Relaxed surfaces of Lu2NiAg (P4/mmm)

Miller indices refer to the conventional cell with roughly a = 3.3 Å, c = 7.2 Å. A slab's termination, or an adsorbate's site, needn't be the most stable one. Unless it was free, the lattice is the bulk crystal's, which may come from another functional.

A (110) slab (4 Ag, 8 Lu and 4 Ni atoms), relaxed in RPBE:
16
Lattice="4.8306 0 0 0 7.2472 0 0 0 22.4859" pbc="T T F"
Lu 0 1.642 7.594
Lu 0 5.606 7.594
Ag 2.415 3.624 7.766
Ni 2.415 0 7.925
Ni 0 0 9.82
Ag 0 3.624 9.95
Lu 2.415 1.622 10.062
Lu 2.415 5.625 10.062
Lu 0 1.622 12.424
Lu 0 5.625 12.424
Ag 2.415 3.624 12.535
Ni 2.415 0 12.666
Ni 0 0 14.56
Ag 0 3.624 14.72
Lu 2.415 1.642 14.892
Lu 2.415 5.606 14.892

A (110) slab with S added as an adsorbate (8 Ag, 16 Lu, 8 Ni and 1 S atoms), relaxed in RPBE with the first 16 atoms held:
33
Lattice="4.8306 7.2472 0 -4.8306 7.2472 0 0 0 22.4859" pbc="T T F"
Lu 0 1.642 6.344
Lu 0 5.606 6.344
Lu 0 8.889 6.344
Lu 0 12.853 6.344
Ag -2.415 3.624 6.516
Ag 2.415 3.624 6.516
Ni -2.415 7.247 6.675
Ni 2.415 7.247 6.675
Ni 0 0 8.57
Ni 0 7.247 8.57
Ag 0 3.624 8.7
Ag 0 10.871 8.7
Lu -2.415 5.625 8.812
Lu 2.415 5.625 8.812
Lu -2.415 8.869 8.812
Lu 2.415 8.869 8.812
Lu -0.011 1.623 11.187
Lu -0.025 5.62 11.176
Lu -0.025 8.874 11.176
Lu -0.011 12.871 11.187
Ag 2.404 3.624 11.299
Ag 2.404 10.871 11.299
Ni 2.39 7.247 11.4
Ni -2.521 7.247 11.524
Ni -0.074 7.247 13.277
Ni -4.591 7.247 13.421
Ag 0 3.664 13.452
Ag 0 10.831 13.452
Lu -2.402 5.584 13.692
Lu 2.401 5.607 13.706
Lu -2.402 8.911 13.692
Lu 2.401 8.887 13.706
S 3.718 7.247 15.248

A (110) slab with S added as an adsorbate (8 Ag, 16 Lu, 8 Ni and 1 S atoms), relaxed in RPBE with the first 16 atoms held:
33
Lattice="4.8306 7.2472 0 -4.8306 7.2472 0 0 0 22.4859" pbc="T T F"
Lu 0 1.642 6.344
Lu 0 5.606 6.344
Lu 0 8.889 6.344
Lu 0 12.853 6.344
Ag -2.415 3.624 6.516
Ag 2.415 3.624 6.516
Ni -2.415 7.247 6.675
Ni 2.415 7.247 6.675
Ni 0 0 8.57
Ni 0 7.247 8.57
Ag 0 3.624 8.7
Ag 0 10.871 8.7
Lu -2.415 5.625 8.812
Lu 2.415 5.625 8.812
Lu -2.415 8.869 8.812
Lu 2.415 8.869 8.812
Lu 0.015 1.642 11.187
Lu 0.015 5.605 11.187
Lu -0.011 8.866 11.177
Lu -0.011 12.876 11.177
Ag -2.375 3.624 11.345
Ni -2.418 7.212 11.333
Ni 2.413 7.282 11.333
Ag -2.404 10.871 11.291
Ni 0.002 7.254 13.292
Ni 0.002 14.488 13.292
Ag 0.092 10.871 13.423
Ag -0.092 3.624 13.567
Lu -2.412 5.675 13.626
Lu 2.418 8.82 13.626
Lu 2.41 5.506 13.763
Lu -2.42 8.989 13.763
S 1.889 3.624 15.442
